Relaxed structures from a DFT study of V on Si's site at the Si core of the basal 30° Shockley partial in SiC (P63mc)

They can include metastable forms and reference structures, such as a clean host or a free molecule. Learned potentials proposed many of the starting structures, and made any amorphous part.

The defect in the dipole's cell (C448Si447V, net moment 1 μB), relaxed in r2SCAN:
896
Lattice="19.1785 -20.1684 -0.681 18.2296 20.1684 0.7312 0 0 12.3107" pbc="T T T"
Si 11.869 0.265 0.047
Si 20.818 -2.199 0.135
C 15.396 -0.33 0.088
C 17.268 -17.959 0.19
Si 20.833 -17.333 0.193
C 20.885 -15.443 0.246
C 20.897 -5.352 0.245
Si 19.105 -4.728 0.231
C 19.052 -2.833 0.16
C 24.432 -2.799 0.187
Si 15.491 -2.219 0.194
Si 26.209 -2.137 0.198
C 15.549 -15.436 0.283
Si 19.111 -14.809 0.257
C 19.138 -12.913 0.287
C 24.505 -12.926 0.316
Si 15.58 -12.288 0.322
Si 20.923 -12.287 0.291
C 15.59 -10.403 0.324
C 20.931 -10.395 0.306
Si 17.367 -9.771 0.302
Si 22.714 -9.762 0.326
C 17.36 -7.878 0.286
C 22.706 -7.86 0.32
Si 15.581 -7.26 0.299
Si 20.918 -7.242 0.287
C 15.562 -5.375 0.272
Si 13.781 -4.756 0.312
Si 24.474 -4.696 0.28
C 13.742 -2.862 0.276
Si 10.25 -2.318 0.337
C 13.801 -12.904 0.362
C 10.255 -10.39 0.426
C 26.29 -10.403 0.387
Si 12.034 -9.774 0.375
C 12.032 -7.892 0.356
Si 10.252 -7.285 0.417
Si 26.286 -7.211 0.394
C 10.249 -5.413 0.421
C 26.281 -5.299 0.36
Si 28.073 -9.768 0.453
C 28.068 -7.855 0.478
Si 8.478 -4.784 0.495
Si 29.896 -4.699 0.544
C 8.486 -2.906 0.535
C 31.674 -5.351 0.597
C 29.94 -2.802 0.604
Si 4.997 -2.221 0.65
Si 8.667 0.248 0.592
C 3.219 -2.845 0.665
Si 31.753 -2.192 0.69
C 5.073 -0.327 0.748
C 31.879 -0.298 0.836
Si 3.324 0.313 0.776
Si 35.42 0.32 0.836
Si 30.141 0.343 0.91
C 3.424 2.203 0.872
Si 7.051 2.788 0.938
C 8.848 2.115 0.989
C 30.201 2.242 1.024
Si 33.737 2.844 0.959
C 7.091 4.686 0.996
Si 5.304 5.34 0.965
Si 7.116 7.861 1.042
Si 28.479 2.971 1.141
Si 10.701 5.297 1.123
Si 32.014 5.374 1.067
C 10.695 7.212 1.126
C 28.488 4.827 1.162
Si 26.708 5.421 1.24
C 26.705 7.298 1.231
Si 12.476 7.853 1.207
Si 28.484 7.905 1.171
C 12.468 9.753 1.217
Si 24.926 10.399 1.227
C 24.928 12.281 1.223
Si 12.474 12.923 1.249
C 24.998 2.252 1.315
C 12.5 4.683 1.259
C 23.182 4.753 1.322
Si 16.078 5.349 1.328
Si 21.404 5.373 1.343
C 16.054 7.246 1.284
C 21.384 7.265 1.309
Si 17.829 7.876 1.305
Si 23.153 7.897 1.284
C 17.819 9.765 1.293
C 23.149 9.776 1.265
Si 14.251 10.389 1.262
Si 19.597 10.399 1.292
C 14.255 12.29 1.282
C 19.604 12.292 1.299
Si 17.828 12.915 1.308
Si 23.158 12.909 1.269
C 17.853 14.804 1.339
C 23.174 14.792 1.3
Si 16.081 15.437 1.339
Si 21.41 15.431 1.337
Si 25.073 0.353 1.437
C 14.342 2.189 1.423
C 19.706 2.216 1.429
Si 12.525 2.786 1.355
Si 17.919 2.837 1.428
Si 23.223 2.865 1.372
C 17.866 4.726 1.359
C 16.132 17.333 1.4
Si 17.922 17.963 1.416
C 23.342 -0.297 1.527
Si 19.807 0.321 1.536
C 18.001 19.858 1.494
C 18.059 -0.322 1.576
Si 14.453 0.298 1.601
C 19.929 -17.962 1.717
Si 18.164 -17.331 1.736
C 16.394 -2.846 1.733
C 21.73 -2.822 1.697
Si 18.15 -2.21 1.687
Si 23.501 -2.181 1.69
C 12.663 -0.352 1.695
C 18.212 -15.441 1.79
Si 16.443 -14.806 1.821
Si 21.791 -14.815 1.793
C 21.818 -12.916 1.814
Si 18.246 -12.29 1.829
C 18.258 -10.401 1.839
Si 20.037 -9.765 1.84
C 14.693 -7.88 1.847
C 20.03 -7.87 1.827
Si 18.247 -7.252 1.818
C 18.225 -5.364 1.782
C 23.582 -5.334 1.821
Si 16.441 -4.739 1.793
Si 21.782 -4.717 1.778
C 27.207 -2.721 1.817
Si 12.828 -2.234 1.808
C 16.465 -12.913 1.85
Si 12.918 -12.275 1.91
Si 23.607 -12.294 1.85
C 12.925 -10.397 1.905
C 23.61 -10.396 1.871
Si 14.7 -9.77 1.865
Si 25.395 -9.76 1.916
C 25.389 -7.848 1.922
Si 12.912 -7.266 1.883
Si 23.598 -7.23 1.864
C 12.893 -5.379 1.867
Si 11.113 -4.758 1.944
Si 27.192 -4.654 1.905
Si 9.363 -9.774 1.974
C 9.361 -7.898 1.962
Si 7.589 -7.276 2.022
Si 28.967 -7.224 2.035
C 7.597 -5.4 2.045
C 11.067 -2.832 1.951
C 28.976 -5.318 2.052
Si 5.838 -4.75 2.105
Si 7.665 -2.259 2.117
Si 29.052 -2.16 2.144
Si 32.582 -4.723 2.16
C 5.876 -2.856 2.163
C 32.632 -2.826 2.228
Si 2.347 -2.209 2.215
C 7.826 -0.367 2.195
Si 34.431 -2.202 2.266
C 2.419 -0.314 2.292
Si 0.666 0.317 2.314
Si 6.025 0.287 2.277
Si 27.635 0.55 2.347
C 34.52 -0.308 2.364
Si 32.761 0.328 2.401
C 6.125 2.175 2.444
Si 4.343 2.82 2.429
C 29.274 -0.293 2.454
C 32.843 2.218 2.493
C 4.394 4.714 2.487
Si 9.782 2.727 2.62
Si 31.09 2.86 2.564
C 9.794 4.646 2.626
C 31.122 4.749 2.612
Si 8.004 5.31 2.56
C 8.014 7.222 2.585
C 27.619 2.369 2.704
Si 29.367 5.418 2.693
C 29.372 7.296 2.701
Si 9.797 7.85 2.653
C 9.79 9.755 2.681
Si 11.572 10.392 2.746
Si 25.851 2.918 2.824
C 25.826 4.791 2.797
Si 13.397 5.329 2.8
Si 24.053 5.397 2.845
C 13.378 7.23 2.761
C 24.042 7.282 2.821
Si 15.156 7.866 2.811
Si 20.494 7.884 2.846
Si 25.816 7.904 2.776
C 15.146 9.759 2.807
C 20.486 9.77 2.83
C 25.814 9.777 2.758
Si 16.927 10.394 2.829
Si 22.262 10.402 2.809
C 11.571 12.3 2.773
C 16.933 12.291 2.842
C 22.268 12.291 2.811
Si 15.154 12.915 2.831
Si 20.495 12.915 2.839
C 11.608 2.135 2.897
C 22.356 2.23 2.93
C 15.193 4.713 2.868
C 20.527 4.736 2.894
Si 18.746 5.361 2.89
C 18.722 7.255 2.85
C 15.179 14.807 2.862
C 20.517 14.801 2.87
Si 18.749 15.435 2.888
C 18.795 17.329 2.945
C 26.054 -0.247 2.99
Si 22.446 0.335 3.047
C 17.039 2.206 2.976
Si 15.24 2.824 2.951
Si 20.577 2.847 2.953
C 15.404 -0.334 3.132
C 20.699 -0.311 3.094
Si 17.15 0.31 3.09
C 19.05 -2.834 3.24
Si 20.815 -2.199 3.215
C 17.267 -17.96 3.265
Si 20.834 -17.338 3.266
C 20.884 -15.451 3.318
Si 19.11 -14.812 3.333
Si 20.922 -12.288 3.348
C 15.563 -5.376 3.347
C 20.896 -5.353 3.324
Si 19.105 -4.729 3.31
C 13.743 -2.867 3.333
C 24.449 -2.786 3.263
Si 15.492 -2.223 3.259
Si 26.237 -2.117 3.281
Si 11.793 0.254 3.296
C 15.548 -15.436 3.358
C 13.797 -12.904 3.436
C 19.135 -12.916 3.36
C 24.511 -12.923 3.388
Si 15.573 -12.288 3.392
C 15.589 -10.403 3.397
C 20.931 -10.397 3.381
Si 17.367 -9.771 3.378
Si 22.714 -9.763 3.404
C 12.032 -7.892 3.433
C 17.361 -7.878 3.361
C 22.706 -7.862 3.399
Si 15.582 -7.261 3.376
Si 20.918 -7.244 3.365
C 26.284 -5.299 3.436
Si 13.783 -4.758 3.384
Si 24.48 -4.689 3.357
C 10.255 -10.389 3.504
C 26.292 -10.403 3.463
Si 12.035 -9.774 3.451
Si 28.074 -9.767 3.529
Si 10.252 -7.287 3.485
Si 26.287 -7.211 3.47
C 10.247 -5.416 3.492
C 28.069 -7.855 3.555
Si 8.476 -4.791 3.584
Si 29.894 -4.7 3.627
C 8.474 -2.917 3.646
Si 10.229 -2.317 3.598
C 31.673 -5.351 3.675
C 3.22 -2.844 3.737
C 29.936 -2.803 3.694
Si 4.999 -2.221 3.719
Si 31.748 -2.188 3.774
C 5.082 -0.327 3.791
Si 3.329 0.311 3.833
Si 8.594 0.262 3.841
C 31.86 -0.294 3.932
Si 35.421 0.319 3.914
C 3.427 2.2 3.947
Si 30.102 0.352 4.005
Si 7.037 2.802 4.023
Si 33.737 2.844 4.036
Si 5.303 5.343 4.042
C 8.813 2.138 4.086
C 30.204 2.24 4.108
C 7.085 4.695 4.075
Si 32.014 5.374 4.143
Si 7.119 7.862 4.117
C 10.219 -0.507 4.16
Si 28.473 2.928 4.228
C 28.484 4.803 4.244
Si 10.702 5.297 4.197
C 10.694 7.212 4.201
Si 28.484 7.907 4.249
C 12.505 4.688 4.33
Si 26.711 5.415 4.318
C 26.707 7.295 4.309
Si 12.476 7.852 4.284
C 12.467 9.753 4.295
C 23.149 9.777 4.343
Si 14.251 10.389 4.34
Si 24.926 10.4 4.304
C 24.929 12.282 4.299
Si 12.474 12.923 4.326
Si 23.158 12.909 4.345
C 24.997 2.262 4.389
Si 12.539 2.796 4.426
Si 23.224 2.866 4.447
C 17.865 4.725 4.437
C 23.181 4.754 4.399
Si 16.077 5.348 4.406
Si 21.404 5.373 4.42
C 16.053 7.245 4.362
C 21.384 7.265 4.387
Si 17.829 7.875 4.382
Si 23.153 7.897 4.361
C 17.819 9.765 4.37
Si 19.597 10.399 4.37
C 14.254 12.29 4.36
C 19.604 12.292 4.377
Si 17.828 12.915 4.386
C 17.853 14.804 4.417
C 23.174 14.792 4.373
Si 16.082 15.437 4.416
Si 21.41 15.431 4.412
Si 25.112 0.37 4.497
C 14.358 2.191 4.495
C 19.704 2.215 4.507
Si 17.916 2.835 4.506
C 16.133 17.333 4.477
Si 17.922 17.963 4.494
C 23.363 -0.289 4.587
Si 19.797 0.32 4.615
C 18.002 19.858 4.573
C 18.041 -0.32 4.656
Si 14.538 0.297 4.663
C 19.932 -17.959 4.796
Si 18.163 -17.335 4.812
C 21.853 -12.952 4.822
C 16.383 -2.843 4.812
C 21.734 -2.82 4.771
Si 18.143 -2.209 4.765
Si 23.506 -2.174 4.763
C 12.848 -0.367 4.751
C 18.208 -15.449 4.863
Si 16.44 -14.806 4.896
Si 21.799 -14.825 4.855
C 16.45 -12.913 4.918
Si 18.229 -12.289 4.897
Si 23.616 -12.292 4.925
C 18.256 -10.401 4.916
C 23.614 -10.396 4.948
Si 14.706 -9.777 4.943
Si 20.039 -9.774 4.921
C 14.705 -7.894 4.925
C 20.029 -7.872 4.905
Si 18.246 -7.253 4.896
Si 23.601 -7.227 4.939
C 12.927 -5.419 4.944
C 18.222 -5.364 4.86
C 23.584 -5.332 4.895
Si 16.436 -4.738 4.872
Si 21.785 -4.716 4.854
C 27.198 -2.731 4.898
Si 12.874 -2.261 4.881
Si 12.92 -12.275 4.988
C 12.927 -10.397 4.983
Si 25.398 -9.758 4.992
C 9.364 -7.891 5.04
C 25.391 -7.846 4.999
Si 12.93 -7.286 4.961
Si 11.154 -4.838 5.018
Si 27.189 -4.657 4.983
C 11.167 -3.008 5.02
Si 9.364 -9.771 5.052
Si 7.588 -7.278 5.101
Si 28.967 -7.225 5.113
C 7.59 -5.405 5.125
C 28.974 -5.322 5.13
Si 5.828 -4.756 5.183
Si 32.583 -4.724 5.237
C 5.843 -2.869 5.243
Si 7.602 -2.252 5.199
Si 29.022 -2.148 5.223
C 32.637 -2.829 5.303
Si 2.354 -2.209 5.293
Si 34.433 -2.202 5.342
C 7.615 -0.359 5.295
C 2.437 -0.313 5.369
C 34.526 -0.308 5.439
Si 0.674 0.317 5.393
Si 5.93 0.302 5.368
C 29.161 -0.262 5.515
Si 32.773 0.33 5.47
C 6.104 2.186 5.525
Si 4.337 2.827 5.509
C 32.847 2.22 5.571
Si 31.095 2.863 5.639
C 4.395 4.712 5.564
Si 8.005 5.31 5.636
Si 9.801 2.74 5.687
C 9.799 4.653 5.703
C 31.125 4.751 5.689
C 8.013 7.222 5.663
Si 9.797 7.849 5.731
C 27.59 2.372 5.777
Si 29.37 5.421 5.762
C 13.376 7.228 5.84
C 29.374 7.297 5.776
C 9.79 9.755 5.758
C 25.815 9.779 5.835
Si 11.572 10.392 5.824
C 10.245 -0.515 5.899
Si 25.836 2.929 5.899
C 15.191 4.712 5.949
C 25.821 4.798 5.877
Si 13.395 5.325 5.881
Si 24.05 5.401 5.922
C 18.722 7.255 5.928
C 24.041 7.285 5.898
Si 15.155 7.865 5.889
Si 20.494 7.884 5.924
Si 25.816 7.904 5.853
C 15.145 9.758 5.885
C 20.487 9.771 5.907
Si 16.926 10.393 5.907
Si 22.262 10.403 5.887
C 11.571 12.3 5.851
C 16.933 12.29 5.92
C 22.269 12.292 5.888
Si 15.154 12.914 5.908
Si 20.496 12.915 5.916
C 15.179 14.806 5.94
C 20.518 14.802 5.947
C 25.947 -0.285 6.045
C 11.639 2.154 5.956
C 22.36 2.23 6.007
Si 15.237 2.823 6.031
Si 20.579 2.847 6.03
C 20.529 4.736 5.971
Si 18.747 5.36 5.968
Si 18.75 15.436 5.965
C 18.798 17.331 6.023
Si 22.457 0.335 6.114
Si 27.589 0.554 6.141
C 17.036 2.206 6.058
C 15.396 -0.33 6.243
C 20.707 -0.311 6.167
Si 11.869 0.265 6.202
Si 17.146 0.311 6.188
C 17.268 -17.96 6.345
Si 20.834 -17.329 6.349
C 19.052 -2.834 6.315
C 24.432 -2.799 6.342
Si 15.491 -2.219 6.349
Si 20.818 -2.199 6.29
C 15.55 -15.435 6.438
C 20.885 -15.425 6.401
Si 19.089 -14.823 6.412
C 19.045 -12.952 6.43
C 17.362 -7.879 6.442
Si 20.92 -7.248 6.444
C 15.562 -5.375 6.428
C 20.898 -5.354 6.4
Si 19.106 -4.729 6.386
Si 24.474 -4.695 6.436
C 13.742 -2.863 6.431
Si 26.208 -2.137 6.353
C 13.801 -12.904 6.518
C 24.507 -12.927 6.47
Si 15.58 -12.29 6.477
V 20.926 -12.343 6.451
C 15.591 -10.404 6.479
C 26.291 -10.402 6.542
C 20.943 -10.35 6.477
Si 12.035 -9.775 6.53
Si 17.368 -9.772 6.458
Si 22.725 -9.756 6.483
C 12.032 -7.892 6.511
C 22.715 -7.853 6.477
Si 15.582 -7.261 6.455
Si 26.287 -7.21 6.549
C 26.282 -5.298 6.515
Si 13.782 -4.756 6.467
Si 10.25 -2.318 6.492
C 10.256 -10.391 6.582
Si 28.074 -9.767 6.608
C 28.069 -7.855 6.634
Si 10.252 -7.285 6.572
C 10.249 -5.413 6.577
Si 8.479 -4.785 6.651
Si 29.896 -4.699 6.699
C 8.486 -2.906 6.691
Si 8.667 0.248 6.747
C 31.674 -5.351 6.752
C 3.219 -2.845 6.821
C 29.94 -2.801 6.759
Si 4.997 -2.221 6.805
Si 31.753 -2.192 6.845
C 5.072 -0.327 6.903
Si 3.324 0.313 6.932
C 31.879 -0.297 6.991
Si 35.419 0.319 6.992
C 3.424 2.205 7.028
Si 30.141 0.344 7.065
C 8.849 2.115 7.145
Si 7.052 2.787 7.093
Si 33.738 2.844 7.115
Si 5.306 5.337 7.119
C 30.201 2.242 7.179
C 7.092 4.685 7.152
Si 32.015 5.374 7.223
Si 7.118 7.861 7.197
Si 28.479 2.971 7.296
C 28.489 4.827 7.317
Si 10.7 5.297 7.278
C 10.693 7.212 7.28
Si 28.486 7.905 7.327
C 12.499 4.684 7.415
Si 26.709 5.42 7.395
C 16.054 7.245 7.439
C 26.707 7.298 7.386
Si 12.475 7.853 7.362
Si 23.153 7.897 7.439
C 12.467 9.753 7.372
C 17.819 9.765 7.448
C 23.149 9.776 7.421
Si 14.25 10.389 7.417
Si 19.597 10.399 7.448
Si 24.926 10.399 7.382
C 14.254 12.29 7.438
C 24.928 12.281 7.378
Si 12.474 12.923 7.404
Si 23.158 12.909 7.425
C 24.998 2.253 7.47
Si 12.525 2.786 7.51
Si 23.223 2.865 7.527
C 17.866 4.726 7.514
C 23.182 4.753 7.477
Si 16.078 5.349 7.484
Si 21.404 5.372 7.498
C 21.384 7.264 7.465
Si 17.829 7.876 7.46
C 19.604 12.292 7.455
Si 17.828 12.915 7.463
C 17.853 14.804 7.494
C 23.174 14.792 7.456
Si 16.081 15.438 7.494
Si 21.41 15.431 7.492
Si 25.073 0.353 7.592
C 14.342 2.189 7.578
C 19.707 2.216 7.584
Si 17.919 2.837 7.583
C 16.132 17.333 7.555
Si 17.922 17.963 7.572
C 18.002 19.859 7.65
C 18.059 -0.322 7.731
C 23.343 -0.297 7.682
Si 19.807 0.321 7.691
Si 18.15 -2.21 7.842
Si 23.501 -2.181 7.846
Si 14.453 0.298 7.756
C 19.93 -17.958 7.874
Si 18.163 -17.334 7.895
C 18.224 -5.362 7.937
Si 16.441 -4.738 7.949
Si 21.783 -4.717 7.933
C 16.393 -2.845 7.888
C 21.73 -2.822 7.852
C 12.663 -0.352 7.85
C 18.209 -15.449 7.952
Si 16.442 -14.807 7.979
Si 21.799 -14.815 7.961
C 16.459 -12.914 8.013
Si 18.24 -12.289 7.991
Si 23.633 -12.287 8.018
C 18.257 -10.401 7.997
C 23.62 -10.391 8.03
Si 14.701 -9.772 8.021
Si 20.035 -9.761 8.004
C 14.694 -7.881 8.002
C 20.027 -7.863 7.99
Si 12.913 -7.266 8.038
Si 18.246 -7.25 7.975
Si 23.602 -7.226 8.02
C 12.894 -5.379 8.023
C 23.583 -5.331 7.978
C 27.207 -2.721 7.972
Si 12.828 -2.234 7.963
C 21.873 -12.927 8.067
Si 12.921 -12.275 8.068
C 12.926 -10.398 8.061
Si 9.363 -9.774 8.129
Si 25.401 -9.756 8.073
C 9.361 -7.898 8.117
C 25.392 -7.845 8.078
Si 11.113 -4.758 8.099
Si 27.192 -4.654 8.06
C 11.067 -2.832 8.106
Si 7.589 -7.276 8.177
Si 28.968 -7.223 8.19
C 7.597 -5.4 8.2
C 28.977 -5.317 8.207
Si 5.838 -4.75 8.26
Si 32.582 -4.723 8.315
C 5.875 -2.856 8.318
Si 7.665 -2.259 8.272
Si 29.052 -2.159 8.3
C 32.632 -2.826 8.383
Si 2.347 -2.209 8.371
Si 34.431 -2.202 8.421
C 7.826 -0.367 8.35
C 2.419 -0.313 8.448
Si 6.025 0.287 8.432
C 34.52 -0.307 8.52
Si 0.666 0.318 8.47
Si 27.636 0.55 8.502
C 29.274 -0.293 8.611
Si 32.761 0.329 8.556
C 6.126 2.175 8.6
C 32.844 2.219 8.649
Si 4.345 2.82 8.585
C 4.398 4.713 8.643
Si 31.091 2.861 8.72
Si 8.004 5.31 8.716
C 8.013 7.223 8.742
Si 9.782 2.727 8.775
C 9.793 4.646 8.781
C 31.123 4.75 8.768
Si 29.368 5.418 8.848
Si 9.797 7.85 8.809
C 9.79 9.756 8.836
C 27.619 2.369 8.86
C 13.377 7.231 8.916
C 29.374 7.296 8.858
Si 25.816 7.904 8.932
C 25.814 9.777 8.913
Si 11.572 10.393 8.902
C 11.571 12.3 8.928
Si 25.851 2.918 8.98
C 15.192 4.713 9.023
C 20.527 4.736 9.049
C 25.827 4.791 8.953
Si 13.397 5.329 8.956
Si 18.746 5.361 9.046
Si 24.054 5.397 9
C 18.722 7.255 9.006
C 24.042 7.282 8.976
Si 15.156 7.866 8.966
Si 20.494 7.884 9.001
C 15.146 9.759 8.962
C 20.486 9.77 8.985
Si 16.927 10.394 8.984
Si 22.262 10.403 8.964
C 16.933 12.291 8.998
C 22.268 12.291 8.966
Si 15.154 12.915 8.986
Si 20.495 12.915 8.994
C 15.179 14.807 9.017
C 20.517 14.801 9.025
Si 18.749 15.435 9.043
C 26.055 -0.246 9.146
C 11.608 2.135 9.052
C 17.038 2.206 9.131
C 22.356 2.23 9.086
Si 15.24 2.824 9.106
Si 20.577 2.848 9.108
C 18.795 17.33 9.1
C 20.7 -0.311 9.249
Si 17.15 0.31 9.245
Si 22.446 0.335 9.202
C 15.404 -0.334 9.288
C 17.267 -17.961 9.424
Si 20.835 -17.334 9.426
C 19.05 -2.833 9.396
C 24.449 -2.786 9.419
Si 15.492 -2.222 9.414
Si 20.815 -2.199 9.37
Si 26.237 -2.117 9.437
C 15.549 -15.436 9.517
C 20.886 -15.442 9.482
Si 19.111 -14.811 9.49
C 19.139 -12.914 9.521
Si 20.924 -12.283 9.544
C 20.931 -10.393 9.544
Si 17.366 -9.771 9.536
C 17.36 -7.878 9.518
Si 15.581 -7.261 9.532
Si 20.918 -7.24 9.523
C 15.562 -5.375 9.502
C 20.897 -5.35 9.48
Si 13.782 -4.758 9.54
Si 19.104 -4.728 9.465
Si 24.48 -4.688 9.513
C 13.743 -2.867 9.488
Si 11.792 0.254 9.451
C 13.801 -12.904 9.597
C 24.52 -12.921 9.558
Si 15.578 -12.288 9.557
C 15.589 -10.403 9.555
C 26.294 -10.401 9.621
Si 12.035 -9.774 9.606
Si 22.716 -9.761 9.56
C 12.032 -7.892 9.589
C 22.706 -7.86 9.553
Si 10.252 -7.287 9.64
Si 26.288 -7.21 9.627
C 10.247 -5.416 9.647
C 26.284 -5.298 9.592
C 10.255 -10.389 9.66
Si 28.075 -9.766 9.686
C 28.07 -7.854 9.711
Si 8.476 -4.79 9.74
C 31.673 -5.351 9.831
Si 29.894 -4.7 9.782
C 8.474 -2.917 9.801
C 29.936 -2.803 9.849
Si 10.229 -2.316 9.753
C 3.22 -2.844 9.892
Si 4.999 -2.221 9.874
Si 31.748 -2.188 9.93
C 5.082 -0.326 9.947
Si 3.328 0.312 9.989
Si 8.594 0.263 9.996
C 31.86 -0.294 10.088
Si 35.421 0.319 10.071
C 3.427 2.203 10.103
Si 30.102 0.352 10.161
C 8.813 2.139 10.241
Si 7.037 2.803 10.179
Si 33.737 2.844 10.193
C 7.085 4.696 10.232
Si 5.304 5.346 10.2
C 10.218 -0.506 10.315
C 30.204 2.24 10.264
Si 32.015 5.374 10.301
Si 7.124 7.863 10.28
Si 28.473 2.928 10.384
C 28.484 4.803 10.399
Si 10.702 5.297 10.353
C 10.694 7.212 10.357
Si 12.476 7.852 10.439
Si 28.485 7.907 10.405
C 24.998 2.262 10.545
C 12.505 4.688 10.486
Si 26.711 5.415 10.473
C 16.053 7.245 10.517
C 21.384 7.265 10.542
C 26.707 7.295 10.464
Si 17.829 7.875 10.538
Si 23.153 7.897 10.516
C 12.467 9.753 10.45
C 17.819 9.765 10.526
C 23.149 9.777 10.498
Si 14.251 10.389 10.495
Si 19.597 10.399 10.525
Si 24.926 10.4 10.459
C 14.254 12.29 10.515
C 19.604 12.292 10.533
C 24.929 12.282 10.454
Si 12.474 12.923 10.482
Si 17.828 12.915 10.541
Si 23.158 12.909 10.5
C 23.174 14.793 10.529
Si 12.539 2.796 10.582
Si 23.224 2.866 10.602
C 17.865 4.725 10.592
C 23.181 4.754 10.554
Si 16.077 5.348 10.562
Si 21.404 5.373 10.575
C 17.853 14.804 10.573
Si 16.082 15.437 10.572
Si 21.41 15.431 10.567
C 16.133 17.333 10.632
Si 17.922 17.963 10.649
C 23.363 -0.288 10.743
Si 25.113 0.37 10.653
C 14.358 2.191 10.651
C 19.704 2.215 10.663
Si 17.916 2.835 10.661
C 18.002 19.859 10.728
C 18.041 -0.32 10.812
Si 14.538 0.297 10.819
Si 19.797 0.32 10.771
C 21.735 -2.818 10.927
Si 18.143 -2.209 10.921
Si 23.506 -2.173 10.918
C 12.848 -0.367 10.907
C 19.932 -17.961 10.951
Si 18.165 -17.331 10.97
C 18.213 -15.441 11.024
Si 21.789 -14.808 11.031
C 18.222 -5.363 11.015
Si 16.436 -4.737 11.027
Si 21.785 -4.714 11.01
C 16.383 -2.842 10.967
Si 12.874 -2.261 11.037
Si 16.443 -14.806 11.055
C 16.466 -12.912 11.086
C 21.818 -12.911 11.074
Si 12.92 -12.274 11.145
Si 18.247 -12.289 11.066
Si 23.61 -12.292 11.088
C 12.926 -10.396 11.139
C 18.257 -10.4 11.073
C 23.612 -10.395 11.106
Si 14.704 -9.776 11.099
Si 20.037 -9.763 11.077
Si 25.397 -9.759 11.149
C 14.704 -7.893 11.08
C 20.028 -7.868 11.062
Si 12.929 -7.286 11.116
Si 18.245 -7.251 11.052
Si 23.599 -7.229 11.095
C 12.927 -5.418 11.1
C 23.584 -5.333 11.051
Si 27.19 -4.657 11.139
C 27.198 -2.731 11.054
Si 9.364 -9.77 11.207
C 9.364 -7.89 11.195
C 25.39 -7.846 11.155
Si 11.153 -4.837 11.173
C 11.167 -3.008 11.176
Si 7.587 -7.277 11.256
Si 28.967 -7.225 11.269
C 7.589 -5.405 11.28
C 28.974 -5.321 11.286
Si 5.828 -4.756 11.338
Si 32.583 -4.724 11.392
C 5.843 -2.869 11.398
Si 7.601 -2.251 11.354
Si 2.354 -2.209 11.448
Si 29.023 -2.148 11.379
C 32.637 -2.829 11.458
Si 34.433 -2.202 11.498
C 7.614 -0.357 11.45
C 2.437 -0.313 11.524
Si 0.674 0.317 11.547
Si 5.928 0.304 11.523
C 34.526 -0.308 11.595
Si 32.773 0.329 11.626
C 29.161 -0.263 11.671
C 6.101 2.19 11.68
C 32.847 2.219 11.727
Si 4.333 2.834 11.664
C 4.388 4.723 11.72
Si 9.801 2.74 11.843
Si 31.095 2.863 11.794
C 31.124 4.751 11.845
Si 8.006 5.311 11.793
C 8.017 7.222 11.823
C 27.59 2.372 11.933
C 9.799 4.653 11.859
Si 29.369 5.421 11.918
C 29.374 7.297 11.932
Si 9.799 7.849 11.889
C 9.791 9.756 11.915
C 25.82 4.798 12.032
Si 13.395 5.325 12.036
C 13.376 7.229 11.995
Si 15.156 7.865 12.044
Si 25.816 7.905 12.008
C 15.145 9.758 12.04
C 25.815 9.78 11.99
Si 11.573 10.393 11.98
Si 22.262 10.403 12.042
C 11.571 12.3 12.006
C 22.269 12.292 12.044
C 10.244 -0.515 12.055
C 11.639 2.154 12.112
Si 25.836 2.929 12.054
C 15.191 4.712 12.104
C 20.529 4.736 12.126
Si 18.747 5.36 12.123
Si 24.05 5.401 12.077
C 18.722 7.255 12.083
C 24.041 7.285 12.053
Si 20.494 7.884 12.079
C 20.487 9.771 12.062
Si 16.927 10.393 12.062
C 16.933 12.29 12.075
Si 15.154 12.914 12.064
Si 20.496 12.915 12.072
C 15.18 14.806 12.095
C 20.518 14.802 12.103
Si 18.75 15.436 12.12
C 25.947 -0.285 12.202
C 17.036 2.206 12.213
C 22.36 2.23 12.163
Si 15.237 2.823 12.187
Si 20.579 2.847 12.185
C 18.798 17.331 12.178
C 20.707 -0.311 12.322
Si 17.146 0.311 12.343
Si 22.457 0.336 12.27
Si 27.589 0.554 12.296
